Relaxed structures from a DFT study of the etch step (*O)SiF3 + CH3F(g) → *OCH3 + SiF4(g) (CH3F breaking the last Si-O back bond; once the site has reacted with 2 HF) on α-cristobalite SiO2(101) with 4.9 single silanols per nm²

They can include metastable forms, forms that only their symmetry keeps from distorting, and reference structures, such as a clean host or a free molecule. Many lattices were held, and may come from another functional. Learned potentials proposed many of the starting structures, and made any amorphous part.

A slab (1 C, 20 H, 63 O and 31 Si atoms), relaxed in r2SCAN+rVV10 with the first 40 atoms held:
115
Lattice="12.8567 0 0 -2.0524 12.6918 0 0 0 25" pbc="T T F"
H 7.08 2.814 6
H 3.353 5.987 6
H -0.375 9.16 6
H 8.755 12.333 6
H 1.73 0.184 6.474
H 10.859 3.357 6.474
H 7.132 6.53 6.474
H 3.405 9.703 6.474
O 5.86 1.102 7.332
O 2.133 4.275 7.332
O 11.262 7.448 7.332
O 7.535 10.621 7.332
Si 6.589 2.542 7.355
Si 2.862 5.715 7.355
Si -0.866 8.888 7.355
Si 8.264 12.061 7.355
Si 2.254 0.295 7.843
O 9.267 0.518 7.774
Si 11.383 3.467 7.843
O 5.539 3.691 7.774
Si 7.656 6.64 7.843
O 1.812 6.864 7.774
Si 3.929 9.813 7.843
O 10.941 10.037 7.774
O 0 2.816 7.898
O 9.129 5.989 7.898
O 5.402 9.162 7.898
O 1.675 12.335 7.898
Si 5.232 0.017 8.345
O 2.383 1.84 8.29
Si 1.505 3.19 8.345
O 11.512 5.013 8.29
Si 10.634 6.363 8.345
O 7.785 8.186 8.29
Si 6.907 9.536 8.345
O 4.058 11.358 8.29
O 7.806 2.577 8.414
O 4.078 5.75 8.414
O 0.351 8.923 8.414
O 9.481 12.096 8.414
Si 9.107 1.721 8.846
Si 10.777 11.238 8.848
O 10.408 2.678 8.863
Si 5.379 4.892 8.854
O 6.681 5.846 8.864
Si 1.651 8.067 8.854
O 2.956 9.018 8.867
O -0.773 12.189 8.867
O 5.261 0.627 9.842
O 1.53 3.843 9.819
O 10.664 7.03 9.813
O 6.918 10.156 9.831
O 8.943 1.149 10.349
O 10.536 10.668 10.34
O 5.197 4.303 10.35
O 1.443 7.509 10.358
O 0.075 2.181 11.236
O 9.095 5.466 11.209
Si 9.959 6.835 11.244
Si 4.575 0.42 11.286
Si 0.857 3.6 11.258
O 5.565 8.402 11.261
Si 6.213 9.895 11.259
O 1.72 11.7 11.317
O 5.084 11.029 11.436
O 3.491 1.615 11.51
O -0.174 4.802 11.579
O 8.983 8.074 11.57
Si 9.445 1.475 11.844
Si 5.664 4.472 11.894
Si 1.916 7.699 11.897
Si 11.027 10.879 11.865
O 9.627 3.061 12.11
O 7.156 3.885 12.131
O 3.39 7.091 12.112
O -0.376 10.204 12.053
O 10.87 0.807 12.205
O -1.664 12.444 12.233
Si 8.686 4.36 12.322
O 5.743 6.019 12.327
O 1.996 9.256 12.331
H 4.704 11.24 12.294
H 6.57 0.721 12.399
Si 12.44 1.142 12.386
O 2.016 3.624 12.391
O 11.113 6.787 12.381
Si 4.945 7.421 12.397
O 7.362 10.006 12.404
Si 1.15 10.63 12.379
O 5.628 0.477 12.513
Si 3.315 2.701 12.699
Si -0.422 5.919 12.726
Si 8.696 9.158 12.742
O 8.286 0.852 12.805
O 4.624 3.644 12.817
O 0.858 6.901 12.836
O 9.962 10.166 12.854
O -0.139 1.809 13.848
O 8.928 4.984 13.811
O 1.286 11.359 13.838
O 5.091 8.102 13.862
H 0.79 1.79 14.133
O 2.944 1.944 14.099
H 9.853 4.988 14.105
O -0.794 5.188 14.138
O 8.371 8.402 14.147
C 8.437 0.841 14.23
H 3.36 1.083 14.239
H 5.992 8.236 14.186
H -0.395 4.326 14.306
H 8.73 7.516 14.276
H 9.235 0.152 14.519
H 8.662 1.844 14.608
H 1.146 10.812 14.615
H 7.491 0.507 14.657

A slab (1 C, 20 H, 63 O and 31 Si atoms), relaxed in r2SCAN+rVV10 with the first 40 atoms held:
115
Lattice="12.8567 0 0 -2.0524 12.6918 0 0 0 25" pbc="T T F"
H 7.08 2.814 6
H 3.353 5.987 6
H -0.375 9.16 6
H 8.755 12.333 6
H 1.73 0.184 6.474
H 10.859 3.357 6.474
H 7.132 6.53 6.474
H 3.405 9.703 6.474
O 5.86 1.102 7.332
O 2.133 4.275 7.332
O 11.262 7.448 7.332
O 7.535 10.621 7.332
Si 6.589 2.542 7.355
Si 2.862 5.715 7.355
Si -0.866 8.888 7.355
Si 8.264 12.061 7.355
Si 2.254 0.295 7.843
O 9.267 0.518 7.774
Si 11.383 3.467 7.843
O 5.539 3.691 7.774
Si 7.656 6.64 7.843
O 1.812 6.864 7.774
Si 3.929 9.813 7.843
O 10.941 10.037 7.774
O 0 2.816 7.898
O 9.129 5.989 7.898
O 5.402 9.162 7.898
O 1.675 12.335 7.898
Si 5.232 0.017 8.345
O 2.383 1.84 8.29
Si 1.505 3.19 8.345
O 11.512 5.013 8.29
Si 10.634 6.363 8.345
O 7.785 8.186 8.29
Si 6.907 9.536 8.345
O 4.058 11.358 8.29
O 7.806 2.577 8.414
O 4.078 5.75 8.414
O 0.351 8.923 8.414
O 9.481 12.096 8.414
Si 9.109 1.724 8.84
Si 10.777 11.237 8.848
O 10.409 2.679 8.866
Si 5.379 4.892 8.852
O 6.682 5.846 8.864
Si 1.651 8.066 8.855
O 2.954 9.02 8.866
O -0.774 12.189 8.867
O 5.265 0.633 9.842
O 1.519 3.843 9.819
O 10.659 7.012 9.821
O 6.919 10.152 9.833
O 8.944 1.148 10.344
O 5.2 4.29 10.339
O 10.541 10.658 10.335
O 1.45 7.504 10.357
O 0.053 2.192 11.24
O 9.114 5.421 11.224
Si 4.54 0.488 11.278
Si 0.835 3.614 11.256
Si 9.955 6.807 11.251
O 5.509 8.466 11.285
Si 6.223 9.921 11.279
O 1.727 11.75 11.341
O 3.43 1.673 11.446
O -0.195 4.82 11.565
O 8.97 8.04 11.57
O 5.112 11.041 11.606
Si 9.449 1.442 11.844
Si 5.647 4.492 11.883
Si 1.918 7.708 11.896
Si 11.053 10.868 11.854
O -0.342 10.218 12.029
H 5.464 11.875 11.953
O 3.383 7.084 12.131
O 10.876 0.791 12.203
O 9.571 3.014 12.178
O 7.129 3.888 12.15
O -1.659 12.438 12.212
O 5.752 6.05 12.267
O 2.016 9.267 12.307
H 6.49 0.874 12.441
Si 12.448 1.133 12.383
O 1.977 3.65 12.403
Si 8.663 4.345 12.351
O 11.101 6.786 12.396
Si 4.934 7.439 12.406
O 7.413 10.016 12.385
Si 1.181 10.646 12.381
O 5.54 0.697 12.531
O 8.293 0.703 12.746
Si 3.288 2.73 12.672
Si -0.423 5.929 12.727
Si 8.723 9.142 12.734
O 4.583 3.693 12.801
O 0.848 6.92 12.831
O 10.006 10.129 12.844
O 8.907 4.981 13.833
O -0.133 1.779 13.852
O 5.102 8.05 13.896
O 1.299 11.341 13.854
H 0.797 1.761 14.135
O 2.936 1.946 14.061
H 9.831 4.985 14.127
O -0.781 5.191 14.138
O 8.386 8.405 14.147
C 8.457 0.507 14.164
H 3.41 1.119 14.223
H 6.004 8.223 14.198
H -0.344 4.352 14.325
H 8.735 7.517 14.286
H 7.268 12.557 14.352
H 7.55 0.026 14.529
H 1.247 10.763 14.619
H 8.588 1.47 14.666

A slab (1 C, 20 H, 63 O and 31 Si atoms), relaxed in r2SCAN+rVV10 with the first 40 atoms held:
115
Lattice="12.8567 0 0 -2.0524 12.6918 0 0 0 25" pbc="T T F"
H 7.08 2.814 6
H 3.353 5.987 6
H -0.375 9.16 6
H 8.755 12.333 6
H 1.73 0.184 6.474
H 10.859 3.357 6.474
H 7.132 6.53 6.474
H 3.405 9.703 6.474
O 5.86 1.102 7.332
O 2.133 4.275 7.332
O 11.262 7.448 7.332
O 7.535 10.621 7.332
Si 6.589 2.542 7.355
Si 2.862 5.715 7.355
Si -0.866 8.888 7.355
Si 8.264 12.061 7.355
Si 2.254 0.294 7.843
O 9.266 0.518 7.774
Si 11.383 3.467 7.843
O 5.539 3.691 7.774
Si 7.656 6.64 7.843
O 1.812 6.864 7.774
Si 3.929 9.813 7.843
O 10.942 10.037 7.774
O 0 2.816 7.898
O 9.129 5.989 7.898
O 5.402 9.162 7.898
O 1.675 12.335 7.898
Si 5.232 0.017 8.345
O 2.383 1.84 8.29
Si 1.505 3.19 8.345
O 11.512 5.013 8.29
Si 10.634 6.363 8.345
O 7.785 8.186 8.29
Si 6.907 9.536 8.345
O 4.058 11.358 8.29
O 7.806 2.577 8.414
O 4.078 5.75 8.414
O 0.351 8.923 8.414
O 9.48 12.096 8.414
Si 9.109 1.724 8.839
Si 10.777 11.238 8.848
O 10.409 2.679 8.867
Si 5.379 4.892 8.852
O 6.681 5.847 8.865
Si 1.652 8.067 8.855
O 2.955 9.02 8.866
O -0.774 12.19 8.867
O 5.266 0.635 9.842
O 1.518 3.843 9.82
O 10.659 7.013 9.821
O 6.92 10.154 9.833
O 8.947 1.145 10.342
O 5.2 4.291 10.34
O 10.541 10.656 10.334
O 1.451 7.507 10.358
O 0.046 2.201 11.246
O 9.111 5.428 11.229
Si 4.54 0.493 11.278
Si 0.832 3.62 11.256
Si 9.954 6.813 11.252
O 5.506 8.472 11.285
Si 6.222 9.927 11.277
O 1.723 11.757 11.342
O 3.431 1.68 11.445
O -0.192 4.832 11.564
O 8.972 8.049 11.569
O 5.111 11.048 11.601
Si 9.448 1.443 11.842
Si 5.647 4.497 11.884
Si 1.918 7.715 11.897
Si 11.053 10.873 11.852
H 5.467 11.886 11.938
O -0.342 10.222 12.03
O 3.383 7.09 12.136
O 10.874 0.793 12.209
O 9.567 3.015 12.173
O 7.127 3.893 12.155
O -1.659 12.444 12.203
O 5.75 6.055 12.265
O 2.018 9.275 12.306
H 6.49 0.873 12.444
Si 12.446 1.137 12.386
O 1.975 3.655 12.403
Si 8.662 4.347 12.353
O 11.1 6.794 12.397
Si 4.935 7.445 12.406
O 7.411 10.022 12.385
Si 1.181 10.652 12.382
O 5.538 0.703 12.532
O 8.289 0.701 12.738
Si 3.287 2.736 12.672
Si -0.423 5.938 12.727
Si 8.723 9.151 12.733
O 4.581 3.7 12.803
O 0.848 6.931 12.834
O 10.004 10.138 12.845
O 8.909 4.977 13.836
O -0.13 1.772 13.858
O 5.108 8.056 13.896
O 1.298 11.343 13.857
C 8.46 0.469 14.149
H 0.802 1.758 14.134
O 2.935 1.95 14.061
H 9.833 4.981 14.13
O -0.78 5.201 14.139
O 8.382 8.413 14.145
H 3.41 1.125 14.223
H 6.012 8.219 14.196
H -0.327 4.374 14.337
H 8.75 7.535 14.296
H 7.274 12.516 14.316
H 5.504 12.665 14.505
H 1.283 10.757 14.617
H 8.589 1.418 14.675

A slab (1 C, 20 H, 63 O and 31 Si atoms), relaxed in r2SCAN+rVV10 with the first 40 atoms held:
115
Lattice="12.8567 0 0 -2.0524 12.6918 0 0 0 25" pbc="T T F"
H 7.08 2.814 6
H 3.353 5.987 6
H -0.375 9.16 6
H 8.755 12.333 6
H 1.73 0.184 6.474
H 10.859 3.357 6.474
H 7.132 6.53 6.474
H 3.405 9.703 6.474
O 5.86 1.102 7.332
O 2.133 4.275 7.332
O 11.262 7.448 7.332
O 7.535 10.621 7.332
Si 6.589 2.542 7.355
Si 2.862 5.715 7.355
Si -0.866 8.888 7.355
Si 8.264 12.061 7.355
Si 2.254 0.295 7.843
O 9.267 0.518 7.774
Si 11.383 3.467 7.843
O 5.539 3.691 7.774
Si 7.656 6.64 7.843
O 1.812 6.864 7.774
Si 3.929 9.813 7.843
O 10.941 10.037 7.774
O 0 2.816 7.898
O 9.129 5.989 7.898
O 5.402 9.162 7.898
O 1.675 12.335 7.898
Si 5.232 0.017 8.345
O 2.383 1.84 8.29
Si 1.505 3.19 8.345
O 11.512 5.013 8.29
Si 10.634 6.363 8.345
O 7.785 8.186 8.29
Si 6.907 9.536 8.345
O 4.058 11.358 8.29
O 7.806 2.577 8.414
O 4.078 5.75 8.414
O 0.351 8.923 8.414
O 9.481 12.096 8.414
Si 9.109 1.723 8.84
Si 10.777 11.237 8.847
O 10.408 2.679 8.866
Si 5.379 4.892 8.852
O 6.682 5.846 8.864
Si 1.651 8.066 8.855
O 2.954 9.02 8.866
O -0.774 12.19 8.867
O 5.266 0.635 9.842
O 1.519 3.842 9.819
O 10.657 7.013 9.821
O 6.918 10.153 9.832
O 8.946 1.144 10.344
O 5.2 4.289 10.34
O 10.54 10.659 10.335
O 1.449 7.507 10.358
O 0.048 2.196 11.24
O 9.109 5.43 11.229
Si 4.541 0.488 11.277
Si 0.833 3.615 11.255
Si 9.955 6.813 11.253
O 5.513 8.467 11.287
Si 6.225 9.924 11.279
O 1.729 11.75 11.341
O 3.43 1.673 11.445
O -0.193 4.824 11.564
O 8.974 8.049 11.573
O 5.112 11.043 11.607
Si 9.447 1.446 11.844
Si 5.647 4.491 11.884
Si 1.918 7.71 11.898
Si 11.052 10.873 11.853
O -0.343 10.222 12.03
H 5.465 11.875 11.961
O 3.385 7.089 12.131
O 10.873 0.793 12.208
O 9.573 3.02 12.167
O 7.129 3.887 12.152
O -1.661 12.443 12.209
O 5.75 6.049 12.267
O 2.014 9.269 12.312
H 6.492 0.873 12.436
Si 12.445 1.137 12.383
O 1.976 3.648 12.403
Si 8.663 4.347 12.351
O 11.103 6.79 12.396
Si 4.936 7.44 12.407
O 7.414 10.022 12.384
Si 1.18 10.648 12.381
O 5.541 0.699 12.529
O 8.285 0.717 12.748
Si 3.288 2.729 12.671
Si -0.423 5.931 12.727
Si 8.724 9.151 12.737
O 4.584 3.69 12.802
O 0.85 6.921 12.833
O 10.006 10.137 12.848
O 8.908 4.974 13.836
O -0.132 1.78 13.853
O 5.104 8.051 13.897
O 1.295 11.349 13.853
H 0.799 1.766 14.131
O 2.935 1.942 14.059
H 9.833 4.98 14.128
O -0.782 5.191 14.137
C 8.407 0.58 14.178
H 3.4 1.109 14.214
H 6.005 8.23 14.197
O 8.382 8.416 14.151
H -0.347 4.351 14.322
H 8.742 7.535 14.301
H 9.35 0.088 14.428
H 5.518 12.659 14.514
H 1.215 10.776 14.619
H 8.355 1.564 14.654
